Relaxed structures from a DFT study of As substituting for Si at the coincidence interface of tetragonal WSi2(110) with Ta-terminated WC-type TaN(0001)

They can include metastable forms and reference structures, such as a clean host or a free molecule. Learned potentials proposed many of the starting structures, and made any amorphous part.

A periodic cell (AsN27Si47Ta36W24), relaxed in r2SCAN with the first 30 atoms held:
135
Lattice="9.0291 0 0 4.4596 7.8509 0 -0.1231 0.2119 24.719" pbc="T T T"
Si 3.441 1.453 0.026
Si 12.507 6.702 0.018
N 5.983 5.327 20.612
N 1.55 2.692 20.703
N 4.555 2.67 20.68
N 7.56 2.696 20.681
N 3.017 5.288 20.718
N 9.033 5.284 20.68
N 4.517 7.924 20.723
N 7.547 7.917 20.694
N 10.522 7.92 20.73
Ta 7.423 4.5 22.035
Ta 6.108 1.781 22.132
Ta 4.52 4.399 22.071
Ta 9.045 6.99 22.148
Ta 6.052 7.072 22.096
Ta 3.102 1.817 22.225
Ta 9.1 1.89 22.154
Ta 10.508 4.349 22.18
Ta 12.052 7.009 22.234
Si 5.632 5.585 24.294
Si 10.167 2.918 24.442
Si 5.564 3.06 24.399
Si 10.132 5.704 24.447
Si 7.736 6.951 24.427
W 5.571 0.404 24.542
Si 7.836 1.638 24.463
W 3.317 4.338 24.533
W 1.064 0.369 24.561
W 7.966 4.25 24.55
Si 6.861 3.449 2.023
Si 9.098 4.748 2.05
Si 4.589 4.753 2.043
Si 2.324 0.813 2.121
Si 6.854 0.832 2.059
W 9.116 2.126 2.084
W 4.607 2.151 2.079
Si 2.331 3.452 2.058
W 6.836 6.054 2.066
W 11.331 6.061 2.092
Si 4.58 7.375 2.122
Si 9.071 7.369 2.061
W 5.738 0.178 4.344
Si 3.487 1.493 4.347
Si 7.997 1.495 4.334
Si 5.721 2.792 4.348
Si 10.222 2.788 4.334
W 3.456 4.103 4.337
W 7.971 4.101 4.34
Si 5.715 5.409 4.325
Si 7.942 6.707 4.324
W 1.226 0.173 4.358
Si 10.222 5.412 4.355
Si 12.453 6.711 4.352
Si 2.334 0.827 6.627
Si 6.865 0.833 6.601
W 4.6 2.135 6.614
W 9.113 2.14 6.618
Si 2.336 3.451 6.595
Si 6.858 3.451 6.616
Si 4.566 4.748 6.6
Si 9.083 4.747 6.615
W 6.822 6.065 6.591
W 11.344 6.069 6.62
Si 4.567 7.384 6.623
Si 9.093 7.383 6.603
Si 5.713 5.426 8.831
Si 7.918 6.703 8.8
W 1.229 0.186 8.885
W 5.751 0.175 8.89
Si 3.463 1.497 8.883
Si 8 1.497 8.927
Si 5.722 2.783 8.896
Si 10.235 2.802 8.9
W 3.45 4.099 8.865
W 7.962 4.117 8.871
Si 10.23 5.4 8.886
Si 12.467 6.733 8.913
Si 4.59 4.806 10.943
As 9.035 7.379 11.011
W 4.59 2.11 11.123
W 9.121 2.271 11.121
W 6.79 6.041 11.119
W 11.363 6.04 11.145
Si 2.434 3.445 11.238
Si 6.771 3.46 11.226
Si 9.047 4.792 11.223
Si 2.251 0.78 11.262
Si 6.973 0.814 11.303
Si 4.554 7.403 11.42
Ta 3.016 1.857 13.542
Ta 7.629 4.416 13.528
Ta 10.464 4.427 13.506
Ta 4.508 4.457 13.451
Ta 9.065 7.079 13.517
Ta 9.068 1.665 13.642
Ta 6.05 1.871 13.562
Ta 12 7.045 13.626
Ta 6.066 7.056 13.593
N 1.515 2.682 15.006
N 4.541 2.675 14.962
N 7.569 2.677 15.006
N 3.008 5.299 14.972
N 6.038 5.302 14.964
N 9.054 5.318 14.99
N 7.537 7.936 15.003
N 10.517 7.929 15.021
N 4.506 7.863 15.073
Ta 3.043 1.815 16.414
Ta 6.059 1.815 16.417
Ta 9.065 1.804 16.443
Ta 4.533 4.425 16.381
Ta 7.542 4.427 16.391
Ta 10.554 4.423 16.403
Ta 6.023 7.038 16.425
Ta 12.037 7.037 16.446
Ta 9.031 7.051 16.414
N 4.542 2.682 17.836
N 7.555 2.682 17.844
N 3.019 5.297 17.845
N 6.026 5.296 17.82
N 9.045 5.302 17.834
N 7.525 7.924 17.849
N 1.542 2.683 17.859
N 4.503 7.915 17.869
N 10.528 7.916 17.859
Ta 4.525 4.43 19.246
Ta 7.536 4.43 19.244
Ta 3.054 1.81 19.292
Ta 6.062 1.811 19.277
Ta 9.067 1.81 19.296
Ta 10.551 4.43 19.287
Ta 9.032 7.041 19.281
Ta 12.038 7.046 19.31
Ta 6.015 7.052 19.265

A periodic cell (AsN27Si47Ta36W24), relaxed in r2SCAN with the first 30 atoms held:
135
Lattice="9.0291 0 0 4.4596 7.8509 0 -0.1231 0.2119 24.719" pbc="T T T"
Si 3.441 1.453 0.026
Si 12.507 6.702 0.018
N 5.983 5.327 20.612
N 1.55 2.692 20.703
N 4.555 2.67 20.68
N 7.56 2.696 20.681
N 3.017 5.288 20.718
N 9.033 5.284 20.68
N 4.517 7.924 20.723
N 7.547 7.917 20.694
N 10.522 7.92 20.73
Ta 7.423 4.5 22.035
Ta 6.108 1.781 22.132
Ta 4.52 4.399 22.071
Ta 9.045 6.99 22.148
Ta 6.052 7.072 22.096
Ta 3.102 1.817 22.225
Ta 9.1 1.89 22.154
Ta 10.508 4.349 22.18
Ta 12.052 7.009 22.234
Si 5.632 5.585 24.294
Si 10.167 2.918 24.442
Si 5.564 3.06 24.399
Si 10.132 5.704 24.447
Si 7.736 6.951 24.427
W 5.571 0.404 24.542
Si 7.836 1.638 24.463
W 3.317 4.338 24.533
W 1.064 0.369 24.561
W 7.966 4.25 24.55
Si 6.868 3.451 2.023
Si 9.105 4.75 2.049
Si 4.596 4.755 2.043
Si 2.331 0.815 2.122
Si 6.861 0.834 2.059
W 9.123 2.128 2.084
W 4.613 2.152 2.078
Si 2.338 3.453 2.059
W 6.842 6.056 2.066
W 11.337 6.063 2.092
Si 4.587 7.376 2.122
Si 9.078 7.371 2.061
W 5.75 0.181 4.342
Si 3.499 1.497 4.347
Si 8.009 1.499 4.333
Si 5.734 2.796 4.348
Si 10.235 2.792 4.336
W 3.469 4.106 4.337
W 7.983 4.105 4.338
Si 5.728 5.413 4.328
Si 7.955 6.711 4.321
W 1.238 0.176 4.357
Si 10.234 5.416 4.354
Si 12.465 6.715 4.353
Si 2.354 0.833 6.627
Si 6.881 0.837 6.6
W 4.613 2.146 6.612
W 9.131 2.146 6.615
Si 2.353 3.456 6.601
Si 6.877 3.457 6.617
Si 4.581 4.753 6.596
Si 9.102 4.753 6.612
W 6.846 6.074 6.589
W 11.364 6.069 6.619
Si 4.586 7.391 6.625
Si 9.109 7.388 6.605
Si 5.749 5.446 8.798
Si 7.958 6.717 8.829
W 1.247 0.194 8.885
W 5.777 0.188 8.87
Si 3.494 1.495 8.893
Si 8.022 1.503 8.929
Si 5.747 2.784 8.884
Si 10.255 2.809 8.895
W 3.479 4.107 8.889
W 7.984 4.122 8.865
Si 10.247 5.417 8.896
Si 12.485 6.747 8.903
Si 9.065 7.372 10.933
As 4.625 4.814 11.046
W 4.618 2.101 11.134
W 9.151 2.273 11.119
W 6.852 6.064 11.09
W 11.375 6.053 11.138
Si 2.37 0.731 11.25
Si 2.385 3.412 11.217
Si 6.867 3.42 11.194
Si 9.069 4.858 11.241
Si 6.908 0.781 11.304
Si 4.565 7.514 11.411
Ta 2.981 1.852 13.535
Ta 4.455 4.431 13.526
Ta 7.609 4.41 13.521
Ta 10.449 4.419 13.505
Ta 9.05 7.074 13.456
Ta 9.041 1.67 13.646
Ta 6.022 1.87 13.57
Ta 6.05 7.039 13.581
Ta 11.993 7.042 13.624
N 1.495 2.676 15.007
N 4.525 2.671 14.98
N 7.55 2.676 15.008
N 2.993 5.295 14.99
N 6.012 5.293 14.972
N 9.039 5.305 14.981
N 7.513 7.934 14.987
N 10.505 7.926 15.012
N 4.491 7.861 15.069
Ta 3.03 1.809 16.412
Ta 6.047 1.809 16.418
Ta 9.052 1.8 16.443
Ta 4.519 4.421 16.402
Ta 7.528 4.425 16.391
Ta 10.539 4.42 16.404
Ta 6.011 7.033 16.421
Ta 9.018 7.047 16.396
Ta 12.024 7.035 16.445
N 4.532 2.676 17.842
N 7.546 2.68 17.845
N 6.02 5.295 17.824
N 9.035 5.303 17.83
N 7.519 7.919 17.843
N 1.533 2.68 17.859
N 3.007 5.297 17.851
N 4.495 7.912 17.867
N 10.517 7.911 17.855
Ta 7.531 4.429 19.244
Ta 3.049 1.808 19.292
Ta 6.057 1.809 19.277
Ta 9.062 1.808 19.296
Ta 4.52 4.428 19.251
Ta 10.545 4.429 19.287
Ta 9.027 7.039 19.276
Ta 12.033 7.044 19.31
Ta 6.011 7.051 19.264

A periodic cell (AsN27Si47Ta36W24), relaxed in r2SCAN with the first 30 atoms held:
135
Lattice="9.0291 0 0 4.4596 7.8509 0 -0.1231 0.2119 24.719" pbc="T T T"
Si 3.441 1.453 0.026
Si 12.507 6.702 0.018
N 5.983 5.327 20.612
N 1.55 2.692 20.703
N 4.555 2.67 20.68
N 7.56 2.696 20.681
N 3.017 5.288 20.718
N 9.033 5.284 20.68
N 4.517 7.924 20.723
N 7.547 7.917 20.694
N 10.522 7.92 20.73
Ta 7.423 4.5 22.035
Ta 6.108 1.781 22.132
Ta 4.52 4.399 22.071
Ta 9.045 6.99 22.148
Ta 6.052 7.072 22.096
Ta 3.102 1.817 22.225
Ta 9.1 1.89 22.154
Ta 10.508 4.349 22.18
Ta 12.052 7.009 22.234
Si 5.632 5.585 24.294
Si 10.167 2.918 24.442
Si 5.564 3.06 24.399
Si 10.132 5.704 24.447
Si 7.736 6.951 24.427
W 5.571 0.404 24.542
Si 7.836 1.638 24.463
W 3.317 4.338 24.533
W 1.064 0.369 24.561
W 7.966 4.25 24.55
Si 6.871 3.455 2.023
Si 4.599 4.76 2.044
Si 9.109 4.755 2.048
Si 2.334 0.819 2.121
Si 6.864 0.838 2.059
W 9.127 2.132 2.083
W 4.617 2.156 2.076
Si 2.341 3.458 2.06
W 6.846 6.06 2.066
W 11.341 6.067 2.091
Si 4.59 7.38 2.122
Si 9.081 7.375 2.062
W 5.757 0.189 4.341
Si 3.504 1.504 4.343
Si 8.015 1.507 4.333
Si 5.74 2.804 4.346
Si 10.242 2.8 4.335
W 3.476 4.114 4.336
W 7.99 4.114 4.337
Si 5.735 5.421 4.329
Si 7.961 6.719 4.325
W 1.244 0.183 4.356
Si 10.242 5.425 4.355
Si 12.472 6.723 4.353
Si 2.362 0.846 6.627
Si 6.892 0.848 6.601
W 4.623 2.155 6.605
W 9.142 2.159 6.611
Si 2.366 3.469 6.602
Si 6.891 3.47 6.61
Si 4.594 4.767 6.6
Si 9.115 4.767 6.609
W 6.854 6.085 6.595
W 11.374 6.084 6.62
Si 4.596 7.403 6.626
Si 9.118 7.4 6.609
Si 5.742 2.796 8.836
Si 5.747 5.453 8.836
Si 7.969 6.732 8.83
W 1.261 0.214 8.886
W 5.792 0.206 8.876
Si 3.5 1.509 8.895
Si 8.041 1.516 8.931
Si 10.271 2.827 8.895
W 3.491 4.118 8.878
W 8.001 4.137 8.854
Si 10.261 5.433 8.894
Si 12.504 6.755 8.912
Si 9.07 7.408 10.939
Si 4.596 4.885 10.987
W 4.626 2.122 11.133
W 9.179 2.305 11.117
W 6.85 6.082 11.086
W 11.387 6.067 11.141
Si 2.371 0.759 11.237
Si 2.469 3.463 11.244
As 6.839 3.47 11.222
Si 9.121 4.902 11.232
Si 6.946 0.767 11.345
Si 4.584 7.474 11.407
Ta 2.974 1.846 13.532
Ta 4.451 4.433 13.49
Ta 7.604 4.397 13.53
Ta 10.441 4.413 13.507
Ta 9.045 7.056 13.466
Ta 9.016 1.655 13.634
Ta 5.994 1.83 13.594
Ta 6.049 7.032 13.578
Ta 11.986 7.032 13.633
N 1.484 2.665 15.001
N 4.508 2.662 14.978
N 7.539 2.662 15.013
N 2.981 5.286 14.985
N 6.008 5.287 14.971
N 9.031 5.295 14.984
N 7.504 7.926 14.988
N 10.494 7.913 15.022
N 4.486 7.854 15.072
Ta 3.022 1.803 16.411
Ta 6.039 1.802 16.425
Ta 9.045 1.792 16.442
Ta 4.512 4.415 16.391
Ta 7.521 4.417 16.393
Ta 10.533 4.412 16.403
Ta 6.005 7.026 16.421
Ta 9.011 7.04 16.401
Ta 12.018 7.027 16.448
N 4.527 2.674 17.841
N 7.542 2.676 17.847
N 3.005 5.29 17.849
N 6.014 5.289 17.823
N 9.03 5.297 17.831
N 7.514 7.915 17.844
N 1.528 2.675 17.858
N 4.491 7.907 17.869
N 10.513 7.906 17.859
Ta 4.518 4.426 19.249
Ta 7.529 4.427 19.244
Ta 3.047 1.806 19.291
Ta 6.054 1.807 19.279
Ta 9.06 1.806 19.296
Ta 10.543 4.426 19.286
Ta 6.008 7.048 19.263
Ta 9.025 7.036 19.278
Ta 12.031 7.042 19.311

A periodic cell (AsN27Si47Ta36W24), relaxed in r2SCAN with the first 30 atoms held:
135
Lattice="9.0291 0 0 4.4596 7.8509 0 -0.1231 0.2119 24.719" pbc="T T T"
Si 3.441 1.453 0.026
Si 12.507 6.702 0.018
N 5.983 5.327 20.612
N 1.55 2.692 20.703
N 4.555 2.67 20.68
N 7.56 2.696 20.681
N 3.017 5.288 20.718
N 9.033 5.284 20.68
N 4.517 7.924 20.723
N 7.547 7.917 20.694
N 10.522 7.92 20.73
Ta 7.423 4.5 22.035
Ta 6.108 1.781 22.132
Ta 4.52 4.399 22.071
Ta 9.045 6.99 22.148
Ta 6.052 7.072 22.096
Ta 3.102 1.817 22.225
Ta 9.1 1.89 22.154
Ta 10.508 4.349 22.18
Ta 12.052 7.009 22.234
Si 5.632 5.585 24.294
Si 10.167 2.918 24.442
Si 5.564 3.06 24.399
Si 10.132 5.704 24.447
Si 7.736 6.951 24.427
W 5.571 0.404 24.542
Si 7.836 1.638 24.463
W 3.317 4.338 24.533
W 1.064 0.369 24.561
W 7.966 4.25 24.55
Si 6.864 3.453 2.023
Si 4.592 4.757 2.044
Si 9.101 4.752 2.049
Si 2.327 0.816 2.121
Si 6.856 0.836 2.059
W 9.119 2.129 2.084
W 4.61 2.154 2.078
Si 2.334 3.455 2.058
W 6.838 6.057 2.066
W 11.333 6.064 2.092
Si 4.583 7.378 2.122
Si 9.073 7.372 2.061
W 5.741 0.183 4.342
Si 3.491 1.5 4.348
Si 8.001 1.502 4.332
Si 5.726 2.799 4.348
Si 10.229 2.796 4.331
W 3.462 4.109 4.337
W 7.975 4.108 4.339
Si 5.721 5.416 4.328
Si 7.946 6.713 4.325
W 1.231 0.178 4.358
Si 10.226 5.419 4.354
Si 12.457 6.718 4.353
Si 2.341 0.838 6.628
Si 6.867 0.839 6.596
W 4.603 2.147 6.613
W 9.121 2.15 6.61
Si 2.344 3.461 6.598
Si 6.865 3.461 6.617
Si 4.573 4.758 6.6
Si 9.092 4.756 6.614
W 6.83 6.077 6.599
W 11.351 6.075 6.618
Si 4.575 7.393 6.624
Si 9.096 7.39 6.607
Si 5.724 5.439 8.835
Si 7.936 6.719 8.829
W 1.228 0.205 8.894
W 5.759 0.19 8.872
Si 3.479 1.497 8.893
Si 8.026 1.519 8.877
Si 5.728 2.796 8.89
Si 10.249 2.821 8.901
W 3.458 4.111 8.87
W 7.975 4.121 8.87
Si 10.232 5.423 8.897
Si 12.476 6.738 8.905
Si 9.01 7.37 10.938
Si 4.597 4.809 10.958
W 4.6 2.119 11.122
W 9.151 2.295 11.122
W 6.815 6.061 11.103
W 11.366 6.059 11.142
Si 2.437 3.448 11.237
Si 6.791 3.515 11.202
Si 9.063 4.852 11.243
Si 2.326 0.765 11.25
As 6.944 0.805 11.343
Si 4.609 7.382 11.401
Ta 3.004 1.852 13.538
Ta 4.495 4.448 13.47
Ta 7.618 4.396 13.531
Ta 10.456 4.416 13.504
Ta 9.036 7.042 13.471
Ta 9.055 1.673 13.648
Ta 6.032 1.856 13.581
Ta 11.994 7.034 13.632
Ta 6.065 7.054 13.593
N 1.506 2.674 15.006
N 4.532 2.667 14.968
N 7.556 2.671 15.013
N 3.003 5.295 14.976
N 6.028 5.293 14.969
N 9.046 5.301 14.983
N 7.524 7.934 14.998
N 10.513 7.92 15.018
N 4.502 7.859 15.072
Ta 3.038 1.808 16.413
Ta 6.052 1.806 16.421
Ta 9.059 1.798 16.446
Ta 4.527 4.421 16.385
Ta 7.535 4.423 16.393
Ta 10.548 4.418 16.403
Ta 6.019 7.033 16.425
Ta 9.025 7.045 16.402
Ta 12.031 7.033 16.447
N 4.537 2.678 17.839
N 7.551 2.679 17.847
N 3.014 5.294 17.846
N 6.022 5.292 17.822
N 9.041 5.3 17.831
N 7.524 7.92 17.846
N 1.538 2.68 17.859
N 4.499 7.911 17.869
N 10.522 7.91 17.857
Ta 4.523 4.428 19.248
Ta 7.534 4.429 19.244
Ta 3.052 1.808 19.292
Ta 6.059 1.809 19.278
Ta 9.065 1.808 19.297
Ta 10.548 4.429 19.286
Ta 9.03 7.039 19.278
Ta 12.036 7.043 19.31
Ta 6.013 7.05 19.265

A periodic cell (AsN27Si47Ta36W24), relaxed in r2SCAN with the first 30 atoms held:
135
Lattice="9.0291 0 0 4.4596 7.8509 0 -0.1231 0.2119 24.719" pbc="T T T"
Si 3.441 1.453 0.026
Si 12.507 6.702 0.018
N 5.983 5.327 20.612
N 1.55 2.692 20.703
N 4.555 2.67 20.68
N 7.56 2.696 20.681
N 3.017 5.288 20.718
N 9.033 5.284 20.68
N 4.517 7.924 20.723
N 7.547 7.917 20.694
N 10.522 7.92 20.73
Ta 7.423 4.5 22.035
Ta 6.108 1.781 22.132
Ta 4.52 4.399 22.071
Ta 9.045 6.99 22.148
Ta 6.052 7.072 22.096
Ta 3.102 1.817 22.225
Ta 9.1 1.89 22.154
Ta 10.508 4.349 22.18
Ta 12.052 7.009 22.234
Si 5.632 5.585 24.294
Si 10.167 2.918 24.442
Si 5.564 3.06 24.399
Si 10.132 5.704 24.447
Si 7.736 6.951 24.427
W 5.571 0.404 24.542
Si 7.836 1.638 24.463
W 3.317 4.338 24.533
W 1.064 0.369 24.561
W 7.966 4.25 24.55
Si 6.864 3.451 2.023
Si 4.593 4.755 2.045
Si 9.102 4.75 2.049
Si 2.328 0.815 2.122
Si 6.857 0.834 2.06
W 9.12 2.128 2.085
W 4.61 2.152 2.078
Si 2.335 3.453 2.059
W 6.839 6.056 2.067
W 11.334 6.063 2.091
Si 4.584 7.377 2.122
Si 9.075 7.371 2.062
W 5.744 0.181 4.343
Si 3.493 1.497 4.349
Si 8.003 1.498 4.334
Si 5.727 2.795 4.349
Si 10.229 2.792 4.336
W 3.464 4.106 4.337
W 7.976 4.105 4.339
Si 5.723 5.413 4.33
Si 7.948 6.71 4.325
Si 12.461 6.716 4.349
W 1.233 0.175 4.357
Si 10.229 5.416 4.354
Si 2.343 0.832 6.629
Si 6.873 0.837 6.604
W 4.606 2.142 6.616
W 9.123 2.143 6.614
Si 2.347 3.455 6.598
Si 6.866 3.454 6.618
Si 4.576 4.755 6.602
Si 9.089 4.75 6.606
W 6.833 6.075 6.598
W 11.356 6.073 6.614
Si 4.578 7.391 6.627
Si 9.099 7.388 6.606
W 7.969 4.118 8.849
Si 5.729 5.433 8.835
Si 10.251 5.422 8.837
Si 7.94 6.72 8.837
W 1.234 0.197 8.893
W 5.771 0.18 8.883
Si 3.481 1.493 8.891
Si 8.009 1.508 8.933
Si 5.732 2.792 8.895
Si 10.247 2.805 8.894
W 3.46 4.108 8.876
Si 12.484 6.741 8.916
Si 4.6 4.836 10.963
Si 9.038 7.434 10.954
W 4.6 2.106 11.128
W 9.133 2.288 11.119
W 11.367 6.049 11.148
W 6.826 6.052 11.108
Si 6.741 3.43 11.246
Si 2.316 0.752 11.254
Si 6.921 0.788 11.301
Si 2.478 3.43 11.254
As 9.061 4.851 11.262
Si 4.556 7.445 11.411
Ta 2.999 1.849 13.546
Ta 4.489 4.442 13.468
Ta 7.619 4.405 13.537
Ta 10.465 4.422 13.519
Ta 9.055 7.107 13.479
Ta 9.05 1.662 13.636
Ta 6.031 1.857 13.575
Ta 6.056 7.048 13.585
Ta 11.996 7.042 13.622
N 1.506 2.677 15.007
N 4.533 2.67 14.97
N 7.557 2.673 15.007
N 2.998 5.294 14.975
N 6.031 5.293 14.963
N 9.048 5.311 14.992
N 7.52 7.937 14.995
N 10.514 7.927 15.018
N 4.501 7.86 15.07
Ta 3.037 1.811 16.415
Ta 6.053 1.81 16.42
Ta 9.059 1.8 16.443
Ta 4.527 4.422 16.385
Ta 7.537 4.426 16.393
Ta 10.546 4.42 16.406
Ta 6.017 7.034 16.423
Ta 9.025 7.048 16.404
Ta 12.032 7.034 16.445
N 4.537 2.68 17.838
N 7.551 2.68 17.845
N 3.015 5.296 17.846
N 6.023 5.294 17.821
N 9.04 5.303 17.831
N 7.523 7.92 17.846
N 1.537 2.681 17.859
N 4.499 7.912 17.867
N 10.523 7.912 17.857
Ta 4.523 4.429 19.248
Ta 7.534 4.429 19.244
Ta 3.052 1.808 19.292
Ta 6.059 1.81 19.278
Ta 9.065 1.809 19.296
Ta 10.548 4.429 19.287
Ta 9.03 7.04 19.278
Ta 12.036 7.044 19.31
Ta 6.013 7.051 19.264

A periodic cell (AsN27Si47Ta36W24), relaxed in r2SCAN with the first 30 atoms held:
135
Lattice="9.0291 0 0 4.4596 7.8509 0 -0.1231 0.2119 24.719" pbc="T T T"
Si 3.441 1.453 0.026
Si 12.507 6.702 0.018
N 5.983 5.327 20.612
N 1.55 2.692 20.703
N 4.555 2.67 20.68
N 7.56 2.696 20.681
N 3.017 5.288 20.718
N 9.033 5.284 20.68
N 4.517 7.924 20.723
N 7.547 7.917 20.694
N 10.522 7.92 20.73
Ta 7.423 4.5 22.035
Ta 6.108 1.781 22.132
Ta 4.52 4.399 22.071
Ta 9.045 6.99 22.148
Ta 6.052 7.072 22.096
Ta 3.102 1.817 22.225
Ta 9.1 1.89 22.154
Ta 10.508 4.349 22.18
Ta 12.052 7.009 22.234
Si 5.632 5.585 24.294
Si 10.167 2.918 24.442
Si 5.564 3.06 24.399
Si 10.132 5.704 24.447
Si 7.736 6.951 24.427
W 5.571 0.404 24.542
Si 7.836 1.638 24.463
W 3.317 4.338 24.533
W 1.064 0.369 24.561
W 7.966 4.25 24.55
Si 6.868 3.448 2.022
Si 9.105 4.747 2.049
Si 4.595 4.753 2.043
Si 2.331 0.812 2.12
Si 6.86 0.831 2.058
W 4.613 2.15 2.079
W 9.123 2.126 2.086
Si 2.338 3.451 2.058
W 6.842 6.053 2.068
W 11.337 6.06 2.093
Si 4.587 7.374 2.121
Si 9.076 7.367 2.056
W 5.747 0.175 4.338
Si 3.499 1.492 4.347
Si 8.011 1.496 4.328
Si 5.732 2.792 4.347
Si 10.238 2.789 4.332
W 3.47 4.102 4.339
W 7.984 4.099 4.341
Si 5.729 5.409 4.329
Si 7.953 6.705 4.325
W 1.238 0.173 4.359
Si 10.233 5.411 4.355
Si 12.465 6.708 4.352
Si 2.352 0.827 6.63
Si 6.864 0.82 6.552
W 4.617 2.136 6.615
W 9.129 2.138 6.618
Si 2.355 3.45 6.597
Si 6.874 3.456 6.616
Si 4.585 4.748 6.601
Si 9.101 4.745 6.617
W 6.843 6.066 6.598
W 11.363 6.066 6.621
Si 4.59 7.377 6.62
Si 9.104 7.378 6.613
Si 5.747 5.432 8.843
Si 7.955 6.709 8.838
W 1.252 0.189 8.882
W 5.769 0.172 8.868
Si 3.5 1.472 8.899
As 8.021 1.494 8.945
Si 5.702 2.815 8.902
Si 10.306 2.829 8.911
W 3.477 4.097 8.872
W 7.987 4.113 8.87
Si 10.238 5.419 8.903
Si 12.499 6.676 8.914
Si 9.064 7.359 10.933
Si 4.617 4.804 10.964
W 4.622 2.089 11.139
W 9.164 2.278 11.117
W 6.825 6.044 11.11
W 11.38 6.046 11.146
Si 6.808 3.443 11.245
Si 9.066 4.848 11.247
Si 2.356 0.727 11.256
Si 2.457 3.446 11.252
Si 6.911 0.76 11.407
Si 4.565 7.436 11.43
Ta 2.979 1.854 13.537
Ta 7.619 4.415 13.535
Ta 10.45 4.423 13.509
Ta 4.487 4.454 13.467
Ta 9.058 7.087 13.461
Ta 9.026 1.669 13.641
Ta 6.012 1.873 13.594
Ta 11.989 7.035 13.639
Ta 6.055 7.058 13.591
N 1.494 2.678 15.004
N 4.518 2.678 14.973
N 7.549 2.681 15.014
N 2.996 5.295 14.982
N 6.025 5.303 14.968
N 9.044 5.31 14.986
N 7.516 7.941 14.992
N 10.505 7.93 15.021
N 4.493 7.865 15.073
Ta 3.03 1.814 16.412
Ta 6.047 1.814 16.425
Ta 9.053 1.803 16.445
Ta 4.521 4.426 16.386
Ta 7.531 4.429 16.394
Ta 10.541 4.422 16.404
Ta 6.013 7.038 16.424
Ta 12.027 7.037 16.449
Ta 9.02 7.051 16.4
N 4.532 2.682 17.84
N 7.548 2.683 17.847
N 3.011 5.297 17.848
N 6.019 5.297 17.822
N 9.037 5.305 17.831
N 7.52 7.922 17.845
N 1.534 2.683 17.858
N 4.496 7.914 17.869
N 10.518 7.914 17.858
Ta 4.521 4.43 19.248
Ta 7.532 4.431 19.244
Ta 3.05 1.81 19.292
Ta 6.057 1.811 19.279
Ta 9.063 1.81 19.297
Ta 10.546 4.431 19.287
Ta 9.028 7.041 19.278
Ta 12.034 7.045 19.311
Ta 6.012 7.052 19.264

A periodic cell (AsN27Si47Ta36W24), relaxed in r2SCAN with the first 30 atoms held:
135
Lattice="9.0291 0 0 4.4596 7.8509 0 -0.1231 0.2119 24.719" pbc="T T T"
Si 3.441 1.453 0.026
Si 12.507 6.702 0.018
N 5.983 5.327 20.612
N 1.55 2.692 20.703
N 4.555 2.67 20.68
N 7.56 2.696 20.681
N 3.017 5.288 20.718
N 9.033 5.284 20.68
N 4.517 7.924 20.723
N 7.547 7.917 20.694
N 10.522 7.92 20.73
Ta 7.423 4.5 22.035
Ta 6.108 1.781 22.132
Ta 4.52 4.399 22.071
Ta 9.045 6.99 22.148
Ta 6.052 7.072 22.096
Ta 3.102 1.817 22.225
Ta 9.1 1.89 22.154
Ta 10.508 4.349 22.18
Ta 12.052 7.009 22.234
Si 5.632 5.585 24.294
Si 10.167 2.918 24.442
Si 5.564 3.06 24.399
Si 10.132 5.704 24.447
Si 7.736 6.951 24.427
W 5.571 0.404 24.542
Si 7.836 1.638 24.463
W 3.317 4.338 24.533
W 1.064 0.369 24.561
W 7.966 4.25 24.55
Si 6.865 3.451 2.022
Si 4.593 4.755 2.042
Si 9.102 4.75 2.049
Si 2.328 0.815 2.12
Si 6.858 0.834 2.058
W 9.12 2.128 2.087
W 4.611 2.152 2.079
Si 2.334 3.453 2.054
W 6.841 6.056 2.068
W 11.335 6.063 2.093
Si 4.585 7.377 2.121
Si 9.076 7.372 2.06
W 5.747 0.182 4.346
Si 3.494 1.498 4.347
Si 8.006 1.5 4.334
Si 5.729 2.795 4.347
Si 10.23 2.791 4.337
W 3.461 4.104 4.332
W 7.979 4.107 4.341
Si 5.727 5.415 4.322
Si 7.952 6.712 4.32
W 1.236 0.175 4.359
Si 10.23 5.415 4.354
Si 12.46 6.715 4.351
Si 2.348 0.833 6.629
Si 6.875 0.838 6.603
W 4.609 2.147 6.618
W 9.126 2.147 6.619
Si 6.876 3.45 6.614
Si 2.345 3.454 6.607
Si 4.561 4.743 6.55
Si 9.095 4.753 6.616
W 6.838 6.073 6.595
W 11.36 6.069 6.624
Si 4.576 7.399 6.619
Si 9.104 7.388 6.602
As 5.726 5.437 8.85
Si 7.995 6.743 8.836
W 1.24 0.2 8.882
W 5.769 0.186 8.879
Si 3.476 1.504 8.901
Si 8.023 1.51 8.943
Si 5.744 2.739 8.9
Si 10.254 2.812 8.911
W 3.46 4.101 8.879
W 7.977 4.121 8.868
Si 10.243 5.402 8.905
Si 12.443 6.772 8.913
Si 4.588 4.791 11.023
Si 9.062 7.374 10.952
W 4.606 2.103 11.137
W 9.143 2.282 11.128
W 11.375 6.047 11.145
W 6.823 6.051 11.104
Si 2.433 3.441 11.243
Si 6.803 3.449 11.235
Si 9.061 4.854 11.25
Si 2.339 0.741 11.264
Si 6.922 0.786 11.317
Si 4.563 7.445 11.426
Ta 2.991 1.848 13.542
Ta 4.474 4.44 13.497
Ta 7.618 4.417 13.533
Ta 10.451 4.423 13.511
Ta 9.051 7.073 13.468
Ta 9.051 1.663 13.645
Ta 6.03 1.869 13.57
Ta 6.057 7.045 13.589
Ta 11.993 7.04 13.626
N 1.501 2.677 15.007
N 4.53 2.665 14.972
N 7.557 2.676 15.007
N 2.993 5.297 14.984
N 6.024 5.295 14.971
N 9.045 5.307 14.987
N 7.52 7.935 14.994
N 10.51 7.927 15.014
N 4.497 7.858 15.073
Ta 3.035 1.81 16.414
Ta 6.051 1.809 16.419
Ta 9.056 1.8 16.444
Ta 4.524 4.422 16.392
Ta 7.533 4.425 16.393
Ta 10.544 4.42 16.406
Ta 6.015 7.033 16.425
Ta 9.023 7.048 16.401
Ta 12.028 7.034 16.447
N 4.536 2.678 17.84
N 7.549 2.68 17.846
N 3.012 5.296 17.849
N 6.021 5.294 17.823
N 9.039 5.303 17.832
N 7.522 7.92 17.846
N 1.536 2.68 17.859
N 4.498 7.912 17.869
N 10.521 7.912 17.857
Ta 4.522 4.428 19.249
Ta 7.533 4.429 19.244
Ta 3.051 1.808 19.292
Ta 6.058 1.81 19.277
Ta 9.064 1.809 19.296
Ta 10.547 4.429 19.287
Ta 9.029 7.04 19.278
Ta 12.035 7.044 19.31
Ta 6.012 7.051 19.265
